Relaxed structures: R-3 CaSnO3(01-12) on P42/mnm GeO2(110)

1 cell of CaSnO3(01-12) on 2 of GeO2(110), with [2-1-10] along [001]; the film is strained by +4.5% and +3.8% in the plane and −3.4% along its normal. The learned potential PET-MAD placed the film on the substrate, for up to three pairs of terminations. DFT then relaxed up to 6 Å on each side of the interface, with the rest of the substrate held and the rest of the film rigid, and the same atoms of each slab alone.

The interface (10 Ca, 24 Ge, 78 O and 10 Sn atoms), relaxed in r2SCAN+rVV10:
122
Lattice="5.7505 0 0 0 6.2219 0 0 0 51.2" pbc="T T F"
O 2.872 0.003 6.881
O 5.748 0.003 6.881
O 1.437 1.957 7.98
O 4.312 1.957 7.98
O 1.436 4.259 7.971
O 4.311 4.259 7.971
Ge 1.435 6.22 7.956
Ge 4.31 6.22 7.956
Ge 2.874 3.109 8.266
Ge 5.749 3.109 8.266
O 0 6.217 9.322
O 2.876 6.217 9.322
O 2.875 3.111 10.063
O 5.75 3.111 10.063
O 1.437 1.223 11.247
O 4.312 1.223 11.247
Ge 0 6.221 11.194
Ge 2.875 6.221 11.194
Ge 1.437 3.11 11.303
Ge 4.313 3.11 11.303
O 1.438 4.997 11.252
O 4.313 4.997 11.252
O 0 3.111 12.459
O 2.875 3.111 12.459
O 0 0 13.15
O 2.875 0 13.15
Ge 1.438 0 14.36
Ge 4.313 0 14.36
O 1.438 1.901 14.36
O 4.313 1.901 14.36
Ge 0 3.111 14.36
Ge 2.875 3.111 14.36
O 1.438 4.321 14.36
O 4.313 4.321 14.36
O 0 0 15.57
O 2.875 0 15.57
O 0 3.111 16.261
O 2.875 3.111 16.261
Ge 0 0 17.471
Ge 2.875 0 17.471
O 1.438 1.21 17.471
O 4.313 1.21 17.471
Ge 1.438 3.111 17.471
Ge 4.313 3.111 17.471
O 1.438 5.012 17.471
O 4.313 5.012 17.471
O 0 3.111 18.681
O 2.875 3.111 18.681
O 0 0 19.372
O 2.875 0 19.372
O 1.44 1.898 20.601
O 4.312 1.899 20.61
Ge 0.002 3.118 20.585
Ge 2.873 3.118 20.61
O 1.442 4.324 20.558
O 4.309 4.321 20.568
Ge 1.472 6.218 20.57
Ge 4.279 6.218 20.569
O 5.75 6.181 21.733
O 2.876 6.195 21.835
O 0.016 3.183 22.47
O 2.874 3.191 22.511
Ge 5.745 0.044 23.481
O 1.391 1.22 23.717
Ge 4.353 3.144 23.719
O 4.358 1.212 23.755
Ge 1.444 3.118 23.801
O 1.385 5.078 23.917
O 4.359 5.095 23.925
Ge 2.865 0.055 23.999
O 2.963 3.029 24.905
O 5.738 3.15 24.897
O 2.719 0.151 25.805
Ca 0.137 4.841 26.592
Sn 3.184 1.868 26.837
O 1.554 3.056 26.935
O 4.923 0.747 27.406
O 4.364 3.377 27.543
Sn 0.309 2.235 28.305
Ca 2.948 5.045 28.395
O 2.147 1.101 28.534
O 0.827 4.332 28.9
O 5.301 2.277 30.194
O 4.073 5.266 30.397
Ca 3.105 1.431 30.61
Sn 0.182 4.32 30.772
O 1.385 5.897 31.384
O 1.902 3.234 31.547
Sn 3.081 4.836 32.184
Ca 0.182 1.455 32.318
O 4.91 3.845 32.52
O 3.777 0.592 32.727
O 2.383 4.939 34.111
O 1.252 1.686 34.318
Ca 0.229 4.076 34.521
Sn 3.08 0.694 34.654
O 4.26 2.297 35.29
O 4.777 5.855 35.452
Sn 0.206 1.235 36.09
Ca 3.057 4.076 36.223
O 2.035 0.244 36.425
O 0.902 3.213 36.632
O 5.258 1.339 38.017
O 4.127 4.308 38.223
Ca 3.104 0.476 38.426
Sn 0.205 3.315 38.559
O 1.385 4.918 39.195
O 1.902 2.254 39.357
Sn 3.09 3.839 39.998
Ca 0.174 0.465 40.077
O 4.928 2.859 40.332
O 3.818 5.789 40.559
O 2.45 3.881 41.936
O 1.313 0.603 41.97
Ca 0.229 3.127 42.359
Sn 3.109 5.885 42.491
O 4.253 1.287 43.155
O 4.799 4.887 43.367
Sn 0.316 0.277 43.727
Ca 2.928 3.085 44.077
O 1.959 5.34 44.157
O 0.956 2.061 44.333

The strained slab of R-3 CaSnO3(01-12) alone (10 Ca, 30 O and 10 Sn atoms), relaxed in r2SCAN+rVV10:
50
Lattice="5.7505 0 0 0 6.2219 0 0 0 32" pbc="T T F"
O 2.326 6.114 7.05
O 1.33 2.829 7.213
Ca 0.355 5.089 7.302
Sn 2.969 1.672 7.651
O 4.234 3.284 8
O 4.785 0.667 8.215
Sn 0.175 2.293 8.875
Ca 3.06 5.04 9.015
O 1.98 1.372 9.405
O 0.831 4.301 9.435
O 5.218 2.389 10.803
O 4.109 5.313 11.039
Ca 3.114 1.488 11.302
Sn 0.195 4.336 11.374
O 1.385 5.921 12.01
O 1.902 3.257 12.173
Sn 3.081 4.86 12.81
Ca 0.182 1.478 12.944
O 4.91 3.868 13.146
O 3.777 0.615 13.353
O 2.383 4.963 14.737
O 1.251 1.71 14.944
Ca 0.229 4.1 15.146
Sn 3.08 0.717 15.28
O 4.26 2.32 15.916
O 4.777 5.878 16.078
Sn 0.205 1.259 16.715
Ca 3.057 4.099 16.849
O 2.034 0.267 17.051
O 0.902 3.236 17.258
O 5.258 1.362 18.642
O 4.127 4.331 18.849
Ca 3.104 0.499 19.052
Sn 0.204 3.338 19.185
O 1.385 4.941 19.821
O 1.902 2.278 19.983
Sn 3.09 3.863 20.624
Ca 0.173 0.489 20.703
O 4.928 2.883 20.958
O 3.818 5.813 21.185
O 1.313 0.627 22.596
O 2.45 3.905 22.562
Ca 0.228 3.151 22.985
Sn 3.108 5.909 23.116
O 4.253 1.311 23.781
O 4.799 4.911 23.993
Sn 0.315 0.301 24.353
Ca 2.927 3.108 24.703
O 1.958 5.364 24.782
O 0.956 2.085 24.959
